Relaxed structures: F-43m SiGe(110) on R-3m SnSb2Te4(0001)

4 cells of SiGe(110) on 5 of SnSb2Te4(0001), with [1-10] along [10-10]; the film is strained by −2.1% and −4.0% in the plane and +1.9% along its normal. The learned potential PET-MAD placed the film on the substrate, for up to three pairs of terminations. DFT then relaxed up to 6 Å on each side of the interface, with the rest of the substrate held and the rest of the film rigid, and the same atoms of each slab alone.

The interface (Ge48H8Sb20Si48Sn10Te40), relaxed in r2SCAN+rVV10:
174
Lattice="0 7.5049 0 -10.8323 -3.7524 0 0 0 64" pbc="T T F"
Te -8.664 -2.498 6.637
Te -10.831 1.255 6.637
Te -6.498 1.255 6.637
Te -2.165 1.255 6.637
Te -4.331 5.007 6.637
Sb -10.828 -3.746 8.302
Sb -8.662 0.007 8.302
Sb -4.329 0.007 8.302
Sb -6.495 3.759 8.302
Sb -2.162 3.759 8.302
Te -6.501 -1.249 10.285
Te -8.668 2.504 10.285
Te -4.335 2.504 10.285
Te -0.002 2.504 10.285
Te -2.168 6.256 10.285
Sn -8.666 -2.502 12.158
Sn -6.499 1.251 12.158
Sn -2.167 1.251 12.158
Sn -4.333 5.003 12.158
Sn 0 5.003 12.158
Te -8.666 0 14.039
Te -4.333 0 14.039
Te 0 0 14.039
Te -6.499 3.752 14.039
Te -2.167 3.752 14.039
Sb -6.499 -1.251 16.014
Sb -8.666 2.502 16.014
Sb -4.333 2.502 16.014
Sb 0 2.502 16.014
Sb -2.167 6.254 16.014
Te -8.666 -2.502 17.672
Te -6.499 1.251 17.672
Te -2.167 1.251 17.672
Te -4.333 5.003 17.672
Te 0 5.003 17.672
Te -8.666 0 20.748
Te -4.333 0 20.748
Te 0 0 20.748
Te -6.499 3.752 20.748
Te -2.167 3.752 20.748
Sb -6.499 -1.251 22.406
Sb -8.666 2.502 22.406
Sb -4.333 2.502 22.406
Sb 0 2.502 22.406
Sb -2.167 6.254 22.406
Te -8.666 -2.502 24.381
Te -6.499 1.251 24.381
Te -2.167 1.251 24.381
Te -4.333 5.003 24.381
Te 0 5.003 24.381
Sn -8.666 0 26.262
Sn -4.333 0 26.262
Sn 0 0 26.262
Sn -6.499 3.752 26.262
Sn -2.167 3.752 26.262
Te -4.357 2.511 28.001
Te -6.5 -1.261 28.112
Te -8.662 2.54 28.12
Te -0.041 2.566 28.092
Te -2.2 6.271 28.265
Sb -8.702 -2.552 29.934
Sb -2.051 1.449 29.87
Sb -0.151 5.226 30.078
Sb -6.547 0.699 30.416
Te -0.021 0.158 31.591
Te -6.821 3.585 31.663
Te -2.247 3.996 31.711
Sb -4.786 -1.295 31.784
Te -8.73 -0.109 32.178
Te -3.607 1.083 32.86
Ge -0.034 2.126 34.137
Ge -0.161 5.988 34.133
Si -6.946 3.869 34.237
Ge -5.699 -1.656 34.279
Si -7.252 0.099 34.334
Si -1.436 4.012 34.251
Si -1.625 0.376 34.494
Ge -5.703 1.882 34.513
Ge -2.977 3.989 36.148
Ge -8.418 3.927 36.233
Si -9.839 -1.689 36.274
Ge -8.514 0.244 36.348
Si -9.928 2.125 36.273
Si -4.361 5.891 36.277
Ge -2.954 0.254 36.429
Si -4.372 2.101 36.449
Si -1.709 3.974 38.236
Ge -5.7 -1.64 38.269
Si -7.116 0.24 38.284
Ge -0.271 2.104 38.298
Si -7.129 4.005 38.26
Ge -0.282 5.839 38.321
Si -1.647 0.219 38.373
Ge -5.745 2.134 38.359
Si -9.813 -1.644 40.291
Ge -8.411 0.232 40.291
Ge -2.995 0.232 40.291
Si -9.813 2.109 40.291
Si -4.397 2.109 40.291
Ge -8.411 3.985 40.291
Ge -2.995 3.985 40.291
Si -4.397 5.861 40.291
Ge -5.703 -1.644 42.284
Si -7.105 0.232 42.284
Si -1.689 0.232 42.284
Ge -5.703 2.109 42.284
Ge -0.287 2.109 42.284
Si -7.105 3.985 42.284
Si -1.689 3.985 42.284
Ge -0.287 5.861 42.284
Si -9.813 -1.644 44.277
Ge -8.411 0.232 44.278
Ge -2.995 0.232 44.278
Si -9.813 2.109 44.277
Si -4.397 2.109 44.277
Ge -8.411 3.985 44.278
Ge -2.995 3.985 44.278
Si -4.397 5.861 44.277
Ge -5.703 -1.644 46.271
Si -7.105 0.232 46.27
Si -1.689 0.232 46.27
Ge -5.703 2.109 46.271
Ge -0.287 2.109 46.271
Si -7.105 3.985 46.27
Si -1.689 3.985 46.27
Ge -0.287 5.861 46.271
Si -9.813 -1.644 48.263
Ge -8.411 0.232 48.264
Ge -2.995 0.232 48.264
Si -9.813 2.109 48.263
Si -4.397 2.109 48.263
Ge -8.411 3.985 48.264
Ge -2.995 3.985 48.264
Si -4.397 5.861 48.263
Ge -5.703 -1.644 50.257
Si -7.105 0.232 50.256
Si -1.689 0.232 50.256
Ge -5.703 2.109 50.257
Ge -0.287 2.109 50.257
Si -7.105 3.985 50.256
Si -1.689 3.985 50.256
Ge -0.287 5.861 50.257
Si -9.814 -1.642 52.246
Ge -8.41 0.233 52.243
Ge -2.994 0.233 52.243
Si -9.814 2.11 52.246
Si -4.397 2.11 52.246
Ge -8.41 3.986 52.243
Ge -2.994 3.986 52.243
Si -4.397 5.863 52.246
Ge -5.7 -1.641 54.234
Si -7.11 0.235 54.237
Si -1.694 0.235 54.237
Ge -5.7 2.111 54.234
Ge -0.284 2.111 54.234
Si -7.11 3.988 54.237
Si -1.694 3.988 54.237
Ge -0.284 5.864 54.234
Si -9.814 -1.638 56.222
Ge -8.426 0.238 56.209
Ge -3.01 0.238 56.209
Si -9.814 2.114 56.222
Si -4.398 2.114 56.222
Ge -8.426 3.991 56.209
Ge -3.01 3.991 56.209
Si -4.398 5.867 56.222
H -10.737 -1.637 57.393
H -5.321 -1.637 57.393
H -7.487 0.241 57.426
H -2.071 0.241 57.426
H -10.737 2.116 57.393
H -5.321 2.116 57.393
H -7.487 3.993 57.426
H -2.071 3.993 57.426

The strained slab of F-43m SiGe(110) alone (Ge48H8Si48), relaxed in r2SCAN+rVV10:
104
Lattice="0 7.5049 0 -10.8323 -3.7524 0 0 0 38.4" pbc="T T F"
Ge -5.466 -1.518 7.47
Ge -5.468 2.235 7.47
Ge -0.051 2.203 7.469
Ge -0.05 5.955 7.469
Si -1.259 0.325 8.281
Si -6.675 0.36 8.283
Si -6.676 4.113 8.283
Si -1.259 4.077 8.282
Si -9.895 -1.527 9.735
Si -4.478 -1.543 9.736
Si -9.894 2.226 9.735
Si -4.478 2.209 9.736
Ge -8.46 0.349 9.832
Ge -3.043 0.334 9.832
Ge -8.46 4.102 9.832
Ge -3.043 4.086 9.832
Ge -5.732 -1.534 11.787
Si -7.147 0.343 11.836
Si -1.731 0.343 11.836
Ge -5.732 2.218 11.787
Ge -0.316 2.22 11.787
Si -7.148 4.095 11.836
Si -1.731 4.096 11.836
Ge -0.316 5.973 11.786
Si -9.867 -1.534 13.808
Si -4.45 -1.534 13.808
Ge -8.465 0.342 13.809
Ge -3.049 0.342 13.809
Si -9.867 2.218 13.808
Si -4.45 2.218 13.808
Ge -8.465 4.094 13.809
Ge -3.049 4.094 13.809
Ge -5.757 -1.534 15.802
Si -7.159 0.342 15.801
Si -1.742 0.342 15.801
Ge -5.757 2.218 15.802
Ge -0.341 2.218 15.802
Si -7.159 4.094 15.801
Si -1.742 4.094 15.801
Ge -0.341 5.971 15.802
Si -9.867 -1.534 17.794
Si -4.45 -1.534 17.794
Ge -8.465 0.342 17.795
Ge -3.049 0.342 17.795
Si -9.867 2.218 17.794
Si -4.45 2.218 17.794
Ge -8.465 4.094 17.795
Ge -3.049 4.094 17.795
Ge -5.757 -1.534 19.788
Si -7.159 0.342 19.787
Si -1.742 0.342 19.787
Ge -5.757 2.218 19.788
Ge -0.341 2.218 19.788
Si -7.159 4.094 19.787
Si -1.742 4.094 19.787
Ge -0.341 5.971 19.788
Si -9.867 -1.534 21.78
Si -4.45 -1.534 21.78
Ge -8.465 0.342 21.781
Ge -3.049 0.342 21.781
Si -9.867 2.218 21.78
Si -4.45 2.218 21.78
Ge -8.465 4.094 21.781
Ge -3.049 4.094 21.781
Ge -5.757 -1.534 23.774
Si -7.159 0.342 23.774
Si -1.742 0.342 23.774
Ge -5.757 2.218 23.774
Ge -0.341 2.218 23.774
Si -7.159 4.094 23.774
Si -1.742 4.094 23.774
Ge -0.341 5.971 23.774
Si -9.867 -1.533 25.763
Si -4.451 -1.533 25.763
Ge -8.464 0.343 25.76
Ge -3.048 0.343 25.76
Si -9.867 2.22 25.763
Si -4.451 2.22 25.763
Ge -8.464 4.095 25.76
Ge -3.048 4.095 25.76
Ge -5.753 -1.532 27.752
Si -7.163 0.345 27.754
Si -1.747 0.345 27.754
Ge -5.753 2.221 27.752
Ge -0.337 2.221 27.752
Si -7.163 4.097 27.754
Si -1.747 4.097 27.754
Ge -0.337 5.973 27.752
Si -9.867 -1.529 29.739
Si -4.451 -1.529 29.739
Ge -8.479 0.348 29.727
Ge -3.063 0.348 29.727
Si -9.867 2.224 29.739
Si -4.451 2.224 29.739
Ge -8.479 4.1 29.727
Ge -3.063 4.1 29.727
H -10.791 -1.527 30.911
H -5.375 -1.527 30.911
H -7.541 0.35 30.943
H -2.125 0.35 30.943
H -10.791 2.225 30.911
H -5.375 2.225 30.911
H -7.541 4.103 30.943
H -2.125 4.103 30.943
